Relaxed structures: amorphous Ge45Sb20S35

A learned potential made each cell by melting and quenching, and DFT then relaxed it at 0 K.

A cell of the glass, with its volume free (45 Ge, 35 S and 20 Sb atoms), relaxed in r2SCAN+rVV10:
100
Lattice="13.7106 0 0 0 13.7106 0 0 0 13.7106" pbc="T T T"
S 12.083 0.239 0.156
Ge 11.902 8.526 0.347
Sb 9.497 11.194 0.279
S 8.929 3.83 0.481
S 4.611 5.763 0.491
Ge 8.697 8.607 0.522
S 3.076 11.44 0.59
Ge 0.604 0.628 0.672
Ge 0.464 7.695 0.73
Ge 5.839 12.962 0.663
S 7.853 0.341 1.337
S 10.346 7.276 1.341
Ge 0.376 11.369 1.273
Ge 0.887 5.422 1.527
S 11.755 10.474 1.453
Ge 3.712 13.239 1.948
Ge 12.568 3.975 2.006
Sb 4.594 9.017 2.124
S 3.407 2.872 2.212
Ge 9.007 2.294 2.296
Ge 3.294 5.157 2.283
S 1.188 9.188 2.27
S 13.665 1.959 2.694
Sb 7.319 8.798 2.693
Ge 8.517 12.204 2.695
Sb 7.391 5.818 2.908
Ge 4.348 11.336 3.425
Ge 1.889 2.59 3.814
S 7.458 3.096 3.82
S 11.292 4.357 3.797
Ge 4.945 5.74 4.054
Ge 0.261 7.889 4.085
Sb 10.72 12.688 4.248
Ge 6.551 11.918 4.349
Ge 10.89 2.096 4.358
S 0.461 11.836 4.37
Ge 4.492 8.026 4.573
S 10.787 10.184 4.723
S 1.246 4.487 4.846
Sb 8.752 7.024 5.12
Ge 12.991 9.988 5.074
S 6.145 0.227 5.244
S 2.654 0.996 5.162
Ge 2.297 8.517 5.447
Sb 2.619 11.21 5.516
Ge 8.858 2.911 5.681
S 4.762 4.276 5.755
Ge 6.574 8.46 5.905
S 7.044 10.7 6.186
Sb 12.616 2.193 6.465
Ge 2.722 4.772 6.614
Ge 7.835 0.839 6.661
Ge 1.182 0.948 6.914
Sb 9.551 12.506 6.936
Sb 7.978 5.075 7.106
Sb 12.491 6.06 7.263
Ge 13.454 10.217 7.512
Sb 2.819 7.29 7.72
Ge 11.354 0.497 8.035
S 6.257 7.948 8.09
S 11.351 10.282 8.303
Ge 0.336 7.946 8.354
Sb 1.388 12.264 8.354
Sb 9.947 6.705 8.462
Ge 8.234 9.107 8.533
Sb 2.07 2.994 8.558
Ge 6.504 1.372 8.742
S 5.912 3.526 8.889
S 4.594 0.223 8.963
S 9.96 2.011 9
Sb 13.046 3.798 9.065
Sb 13.017 13.374 10.024
Ge 11.393 11.221 10.363
S 9.36 12.286 10.356
Ge 3.369 1.375 10.633
Ge 13.666 7.827 10.741
S 3.972 6.454 10.809
S 4.029 10.417 10.81
S 7.361 1.253 10.943
S 7.83 9.34 10.851
Ge 9.672 0.84 10.969
Ge 6.841 3.677 11.026
Ge 10.133 6.932 11.128
Ge 6.24 11.734 11.117
Ge 13.536 5.417 11.177
Ge 11.594 8.924 11.591
Ge 11.997 1.673 12.038
S 4.712 2.98 12.034
Sb 2.671 12.234 12.028
Sb 7.652 7.249 12.152
S 4.95 13.547 12.308
Ge 3.592 4.905 12.386
S 11.544 5.498 12.392
Sb 4.241 8.432 12.415
Ge 1.525 8.591 12.433
S 0.897 2.3 12.624
S 0.538 10.673 12.557
Ge 1.233 4.491 12.964
S 6.7 11.056 13.399
Ge 11.059 3.458 13.608

A cell of the glass, with its volume free (45 Ge, 35 S and 20 Sb atoms), relaxed in r2SCAN+rVV10:
100
Lattice="13.6225 0 0 0 13.6225 0 0 0 13.6225" pbc="T T T"
Ge 8.266 9.675 0.269
Ge 4.832 2.411 0.416
Sb 4.021 9.763 0.731
Sb 7.256 3.386 1.006
Sb 9.573 6.105 1.048
Sb 6.96 7.404 0.976
S 0.985 0.589 1.137
Ge 0.73 11.916 1.147
S 10.928 11.999 1.052
S 12.898 5.828 1.206
Ge 5.221 12.112 1.229
Sb 10.591 8.82 1.333
S 3.156 6.008 1.623
Ge 7.585 11.648 1.633
Ge 1.579 4.196 1.683
Ge 9.228 13.518 1.815
S 3.568 2.648 2.379
Ge 2.308 0.809 2.921
Ge 12.555 11.389 2.883
S 1.198 8.445 3.091
Ge 13.421 6.735 3.181
Ge 4.101 12.884 3.331
S 7.086 1.301 3.421
Ge 3.91 6.349 3.696
Ge 7.324 8.19 3.723
S 4.954 8.37 3.804
Ge 7.683 10.631 3.889
S 10.364 2.726 3.998
S 5.53 4.853 4.037
S 2.721 11.254 3.992
S 12.333 13.361 4.084
S 0.632 4.869 4.166
Ge 9.354 0.692 4.304
S 11.8 7.695 4.306
S 9.894 10.633 4.42
Ge 13.289 9.451 4.63
Ge 8.456 3.812 4.724
Ge 5.687 0.385 4.948
Sb 0.525 1.017 5.051
Ge 2.196 5.873 5.462
Ge 3.397 9.503 5.455
S 9.591 5.849 5.771
Ge 6.821 12.008 5.772
Ge 7.883 7.396 6.003
Ge 5.158 4.289 6.204
S 2.948 4.105 6.592
S 5.121 10.699 6.628
S 1.054 7.337 6.72
Ge 9.667 10.799 6.679
S 8.271 2.535 6.772
Ge 6.072 2.103 6.872
Ge 1.465 12.965 7.048
S 12.909 4.115 7.076
Ge 6.226 6.154 7.371
S 1.66 10.719 7.366
S 8.838 8.83 7.503
S 11.718 11.051 7.496
Ge 8.428 12.816 7.503
S 3.286 0.362 7.841
S 4.411 7.404 7.817
Ge 11.287 13.357 7.923
Ge 10.131 5.492 8.015
Ge 13.46 5.997 8.098
Ge 5.224 9.428 8.648
S 11.642 7.163 8.664
Sb 11.387 3.103 8.805
S -0.001 13.249 8.848
Ge 7.908 5.664 9.109
Ge 2.991 10.525 9.217
Ge 5.929 2.09 9.464
Sb 7.135 11.576 9.56
S 1.38 5.663 9.685
Ge 3.603 12.838 9.776
Sb 0.309 1.861 9.92
S 4 3.094 10.064
Sb 7.162 7.944 10.096
S 10.375 13.578 10.219
Sb 8.072 3.346 10.44
Ge 5.79 13.543 10.691
Sb 12.162 10.197 10.761
Sb 1.398 9.455 11.086
Sb 8.841 9.982 11.229
Ge 11.602 4.343 11.328
Ge 12.01 0.844 11.488
Ge 0.341 5.257 11.647
Sb 2.253 0.002 11.919
S 3.815 6.226 11.877
Sb 10.12 6.49 11.868
S 4.987 9.485 12.074
Ge 4.042 3.993 12.169
Ge 5.759 7.318 12.202
S 6.875 4.43 12.325
S 1.712 3.656 12.629
Ge 11.896 8.313 12.64
Sb 12.564 12.192 12.788
Ge 4.703 0.146 13.006
Ge 2.256 11.125 12.984
Sb 8.689 1.341 13.209
Sb 0.673 7.376 13.272
Sb 11.306 2.566 13.38

A cell of the glass, with its volume free (45 Ge, 35 S and 20 Sb atoms), relaxed in r2SCAN+rVV10:
100
Lattice="13.6764 0 0 0 13.6764 0 0 0 13.6764" pbc="T T T"
S 4.224 6.702 0.066
Sb 11.573 3.281 0.199
Ge 2.507 5.318 0.199
S 5.186 10.06 0.347
Ge 9.736 11.536 0.345
Ge 5.5 12.29 0.672
S 8.283 1.156 0.928
S 3.211 3.311 0.911
S 8.608 5.973 0.913
Ge 10.543 0.977 1.043
S 0.825 6.222 1.379
Ge 8.757 8.186 1.442
Ge 1.76 0.199 1.729
Sb 13.63 9.209 1.821
Ge 6.466 9.1 1.943
Sb 0.041 2.47 2.003
Ge 10.163 4.69 1.967
S 10.349 11.29 2.532
Sb 13.539 12.194 2.697
Sb 4.102 13.107 2.855
Ge 11.153 13.454 3.127
Ge 5.663 1.743 3.185
Ge 0.867 4.794 3.211
S 6.774 10.92 3.233
S 9.04 3.37 3.398
Sb 6.864 4.652 3.429
S 4.12 5.995 3.455
Ge 5.057 8.055 3.717
Sb 11.979 5.593 3.798
Ge 11.962 8.246 3.772
Ge 9.515 8.473 3.764
Sb 2.957 9.782 4.166
Ge 8.782 10.81 4.346
S 7.376 0.332 4.381
Sb 12.809 1.776 4.666
Ge 8.122 6.687 4.771
Ge 0.997 13.397 4.851
S 1.736 7.794 5.049
S 4.443 2.323 5.111
Ge 9.612 0.106 5.241
Ge 2.733 5.533 5.269
S 6.447 8.051 5.494
Ge 6.016 3.81 5.909
Sb 13.393 9.125 5.92
Sb 3.848 13.277 5.858
Ge 10.767 4.683 6.082
Ge 9.787 2.409 6.359
S 3.53 10.679 6.43
Ge 6.543 13.225 6.377
Sb 0.813 3.05 6.699
S 9.133 6.139 6.742
S 11.754 11.437 6.716
S 4.629 5.236 6.972
Ge 0.001 12.628 6.972
Sb 7.91 11.04 7.222
Ge 7.723 3.02 7.585
Ge 12.716 4.886 7.562
Ge 13.174 7.294 7.888
Ge 10.068 12.499 7.911
S 7.152 0.887 8.104
Ge 13.117 1.118 8.112
Ge 1.772 11.236 8.102
Ge 2.79 1.019 8.339
S 5.503 8.482 8.344
Ge 10.665 1.236 8.415
Ge 6.187 6.173 8.509
S 1.471 7.317 8.978
S 3.271 12.532 9.182
S 4.363 2.354 9.319
S 11.514 7.99 9.26
S 12.24 4.314 9.717
S 0.859 1.692 9.835
Ge 1.561 9.38 9.841
Sb 6.893 11.123 9.896
Ge 8.34 3.571 10.091
S 4.278 5.938 10.187
Sb 9.997 11.215 10.306
Ge 4.857 8.153 10.392
S 12.716 11.94 10.426
Ge 11.212 6.136 10.524
S 9.005 5.735 10.61
Ge 10.083 1.853 10.799
Sb 8.253 13.399 11.012
S 3.31 9.414 11.286
Ge 4.542 1.97 11.503
Ge 13.547 10.211 11.481
S 6.609 7.735 11.747
S 1.661 4.734 11.909
Sb 4.389 12.953 11.969
Ge 5.515 5.785 12.119
Sb 0.193 1.08 12.188
Sb 6.739 3.411 12.334
Ge 2.393 2.684 12.507
S 12.234 6.501 12.524
Sb 9.605 9.248 12.745
Ge 12.185 8.738 13.062
Ge 1.955 13.005 13.061
S 1.238 10.88 13.2
S 11.271 13.02 13.301
Ge 7.77 12.887 13.617

A cell of the glass, with its volume free (45 Ge, 35 S and 20 Sb atoms), relaxed in r2SCAN+rVV10:
100
Lattice="13.6381 0 0 0 13.6381 0 0 0 13.6381" pbc="T T T"
S 13.506 6.892 0.027
Ge 9.306 10.566 0.096
Sb 8.101 4.918 0.473
S 5.879 10.495 0.53
S 4.856 2.256 0.721
Ge 12.759 12.011 0.688
S 2.807 12.584 0.664
Ge 13.434 3.344 0.844
S 7.77 0.229 0.996
Sb 1.535 5.412 1.147
S 0.724 1.413 1.389
S 0.176 9.626 1.787
Ge 4.823 6.867 1.989
S 10.464 7.508 2.002
Ge 12.689 7.694 2.027
Ge 10.307 2.53 2.235
S 3.298 8.456 2.267
S 9.184 10.794 2.429
S 12.038 3.94 2.564
S 6.894 7.538 2.565
Ge 11.239 11.94 2.749
Ge 3.775 12.438 2.683
Ge 5.449 10.502 2.832
Ge 7.354 12.249 2.852
Sb 4.465 1.397 3
Ge 8.301 3.739 3.029
S 4.417 4.908 2.993
Sb 1.796 2.774 3.409
Ge 10.544 0.509 3.612
S 13.319 6.744 3.884
Ge 0.568 10.088 3.957
Ge 1.717 12.257 3.981
Ge 6.783 2.17 4.187
Sb 2.075 7.905 4.571
Ge 12 10.715 4.763
Sb 8.279 0.05 4.92
Ge 0.884 0.781 4.858
Sb 9.184 5.359 4.917
Sb 6.957 7.17 5.018
Sb 10.543 8.592 5.249
Sb 4.639 5.424 5.43
Ge 12.142 0.847 5.453
S 1.682 4.297 5.598
S 8.637 10.103 5.7
S 3.74 9.664 5.835
S 4.672 12.958 5.917
Ge 2.787 11.724 6.089
Ge 5.866 3.13 6.237
Ge 12.396 12.282 6.572
S 1.718 1.022 7.018
Sb 11.831 2.965 7.073
Sb 8.279 3.848 7.191
Ge 0.904 3.121 7.287
S 1.205 7.293 7.298
Ge 4.615 1.119 7.493
Ge 0.791 11.461 7.769
Ge 9.139 10.05 7.947
S 10.531 12.063 7.926
Sb 11.291 8.017 8.035
S 6.844 0.016 8.09
Ge 3.714 9.41 8.216
S 6.022 9.818 8.264
Sb 3.389 6.676 8.408
Ge 0.166 9.059 8.357
Ge 8.238 6.196 8.837
S 11.647 1.526 9.092
Ge 5.975 11.829 9.163
Ge 8.277 1.414 9.321
S 3.863 12.489 9.595
Sb 1.091 4.282 9.696
S 4.761 2.678 10.04
Ge 0.039 12.376 10.034
Ge 11.103 11.886 10.172
S 6.345 6.035 10.289
S 9.485 4.857 10.444
Ge 13.124 2.333 10.579
Ge 0.369 8.693 10.835
Sb 10.971 9.224 10.848
Ge 8.927 13.14 10.797
Ge 2.606 7.509 10.868
S 7.232 11.617 10.999
Ge 6.649 2.088 11.136
S 0.758 0.518 11.179
Ge 3.454 11.051 11.306
S 4.251 8.987 11.405
Ge 7.436 4.499 11.485
S 1.126 10.842 11.548
Sb 2.949 3.142 11.656
Sb 11.738 5.988 11.856
Sb 8.279 8.692 12.179
Ge 11.987 3.405 12.518
Ge 3.079 5.686 12.556
Ge 5.924 0.67 13.167
Ge 4.656 12.096 13.188
Ge 9.327 12.939 13.16
S 11.4 0.068 13.329
Sb 9.624 2.593 13.31
S 11.492 10.123 13.383
S 5.064 6.368 13.456
Ge 9.812 6.887 13.553

A cell of the glass, with its volume free (45 Ge, 35 S and 20 Sb atoms), relaxed in r2SCAN+rVV10:
100
Lattice="13.5653 0 0 0 13.5653 0 0 0 13.5653" pbc="T T T"
Ge 7.077 6.852 0.015
S 5.262 10.997 0.019
Ge 7.124 12.555 0.143
Sb 7.724 2.883 0.37
S 10.068 0.49 0.504
S 4.791 7.353 0.635
S 0.003 13.557 1.125
Ge 11.486 12.279 1.152
Ge 3.54 0.666 1.342
Ge 13.325 8.991 1.625
Ge 3.808 11.661 1.648
S 5.97 0.699 1.692
S 11.232 3.31 1.849
S 7.374 5.319 1.839
Sb 0.467 6.44 1.821
S 8.461 11.262 1.885
S 3.753 4.098 2.076
Ge 13.399 2.492 2.218
Ge 6.526 9.738 2.156
Ge 1.93 10.105 2.406
Sb 5.171 5.985 2.739
Sb 9.613 7.999 2.68
Ge 12.245 4.865 3.125
Sb 11.659 9.866 3.549
S 5.162 11.168 3.477
Ge 6.68 0.535 3.909
Ge 8.47 12.375 3.88
S 7.526 2.66 4.145
S 1.175 11.439 4.139
S 10.428 13.515 4.134
Ge 3.237 3.616 4.218
Sb 3.232 8.467 4.19
S 7.722 8.643 4.248
Sb 2.61 1.032 4.271
Ge 1.018 7.056 4.336
Ge 10.751 6.346 4.413
Ge 1.468 4.891 5.312
Ge 4.848 0.451 5.535
Ge 8.116 10.534 5.508
Sb 12.961 3.256 5.562
Sb 12.487 8.003 5.646
Ge 2.391 10.384 5.802
Sb 5.14 4.666 5.851
Ge 8.656 2.884 6.122
Ge 10.002 0.809 6.169
Ge 9.301 5.277 6.164
Ge 1.302 1.641 6.52
S 10.117 10.193 6.49
Ge 4.314 11.858 6.621
S 8.26 13.132 6.946
S 0.219 13.223 6.873
Ge 5.098 2.338 7.128
Sb 2.859 5.386 7.548
Sb 4.722 8.181 7.603
Sb 7.483 6.76 7.662
Sb 6.428 10.533 7.657
Ge 11.872 0.368 7.765
S 10.918 5.314 7.878
Sb 0.595 10.196 7.871
Ge 7.257 2.594 8.208
Ge 12.97 4.047 8.181
Sb 2.87 2.652 8.528
S 3.421 12.881 8.464
Ge 9.685 10.396 8.755
S 0.933 7.995 9.034
Ge 7.935 0.406 9.078
S 12.265 2.038 9.205
S 11.421 12.23 9.208
S 11.146 8.686 9.268
Ge 7.392 4.745 9.411
Ge 2.589 10.993 9.459
Ge 9.813 4.986 9.874
Sb 4.564 9.33 10.213
Sb 6.236 12.122 10.289
Ge 9.869 7.4 10.543
Ge 9.845 13.353 10.519
S 4.241 5.97 10.73
S 7.762 8.185 10.683
Sb 1.75 0.415 11.007
Ge 8.654 11.254 11.111
Ge 5.336 2.083 11.17
Ge 0.443 8.118 11.25
S 0.383 5.845 11.339
S 1.609 11.598 11.43
Ge 6.287 5.45 11.575
Ge 10.876 3.745 11.744
S 7.399 1.257 11.923
Ge 10.949 1.277 12.15
S 3.799 0.638 12.434
S 2.318 8.502 12.48
S 11.713 11.358 12.507
Ge 13.385 1.103 12.74
Sb 2.854 6.109 12.804
S 10.498 7.919 12.768
Ge 8.367 9.224 12.785
S 5.505 3.695 12.93
S 9.104 4.649 12.887
Ge 12.404 9.305 12.862
Ge 12.596 4.948 13.162
S 0.623 3.161 13.443

A cell of the glass, with its volume free (45 Ge, 35 S and 20 Sb atoms), relaxed in r2SCAN+rVV10:
100
Lattice="13.624 0 0 0 13.624 0 0 0 13.624" pbc="T T T"
Ge 3.187 8.315 0.059
Ge 4.602 11.303 0.087
S 11.695 5.332 0.253
Ge 3.554 2.731 0.427
Sb 0.9 2.223 0.702
S 10.621 11.811 0.685
S 2.328 10.353 0.821
Ge 7.731 0.589 0.861
Ge 1.644 6.628 0.93
S 6.794 7.342 1.216
S 4.105 13.198 1.292
Sb 9.976 2.014 1.365
Ge 5.777 2.092 1.464
S 7.361 10.633 1.544
Sb 0.477 13.134 1.498
Ge 3.213 4.863 1.597
S 6.991 4.007 1.768
Ge 11.443 13.417 1.997
Ge 5.514 5.652 2.107
Ge 12.461 5.302 2.396
Ge 7.239 12.567 2.651
S 4.193 8.972 2.765
Sb 0.099 7.649 2.867
Ge 13.589 3.183 3.05
Ge 6.608 8.96 3.06
S 10.364 4.876 3.243
Ge 4.91 12.862 3.463
S 5.22 1.588 3.686
Sb 2.392 3.939 3.965
Sb 1.557 0.177 4.22
S 5.647 6.074 4.314
Ge 11.029 12.603 4.345
S 11.23 10.363 4.416
Ge 3.949 7.583 4.5
S 8.92 1.879 4.566
Ge 1.755 6.456 4.564
Ge 8.654 13.197 4.629
S 8.92 7.656 4.776
Sb 2.806 11.278 4.929
Ge 6.73 2.98 5.228
Ge 10.213 5.922 5.164
Ge 12.895 0.071 5.593
Sb 12.695 2.772 5.703
S 12.252 6.357 5.931
Ge 9.788 9.415 5.9
S 7.767 10.375 6.028
S 0.736 10.13 6.107
S 4.467 8.801 6.306
Ge 10.11 2.572 6.451
S 9.047 4.587 6.579
Ge 1.569 5.838 6.95
Ge 7.912 12.496 6.864
Sb 2.913 2.227 7.073
S 6.787 1.758 7.209
Ge 5.681 7.011 7.248
S 3.764 5.46 7.321
Sb 3.837 12.046 7.542
S 9.985 12.588 7.846
Ge 13.346 13.127 7.963
Sb 0.592 3.581 8.12
Ge 12.024 6.97 8.13
Ge 1.433 9.631 8.16
Ge 10.347 8.804 8.288
Ge 2.075 0.139 8.503
Ge 10.056 1.124 8.593
S 0.669 7.328 8.558
S 8.656 7.292 8.667
Ge 6.25 12.523 8.743
Ge 5.212 2.324 8.868
S 12.239 1.1 9.237
S 6.038 4.5 9.415
Ge 9.203 4.993 9.396
S 11.559 5.236 9.449
S 5.164 7.571 9.517
S 6.588 10.406 9.474
Sb 13.03 10.971 9.535
Sb 4.07 9.898 9.614
Ge 3.922 5.589 9.898
Sb 10.005 10.791 10.24
Sb 8.606 1.859 10.812
Ge 5.61 0.329 10.867
Ge 2.185 0.101 10.997
Ge 7.99 7.735 11.037
Sb 3.377 2.583 11.391
Ge 12.316 8.311 11.428
S 3.944 12.232 11.447
Sb 0.528 3.151 11.51
S 2.074 8.633 11.572
Ge 6.62 4.249 11.829
S 8.619 5.566 11.78
Ge 0.057 12.454 11.801
S 9.989 8.807 11.909
Sb 7.834 12.919 12.118
Ge 11.069 12.7 12.266
Sb 11.033 1.842 12.356
S 4.959 5.832 12.431
Sb 0.038 5.892 12.525
Ge 0.957 10.3 12.649
Ge 5.657 8.042 12.838
S 12.791 9.233 13.48
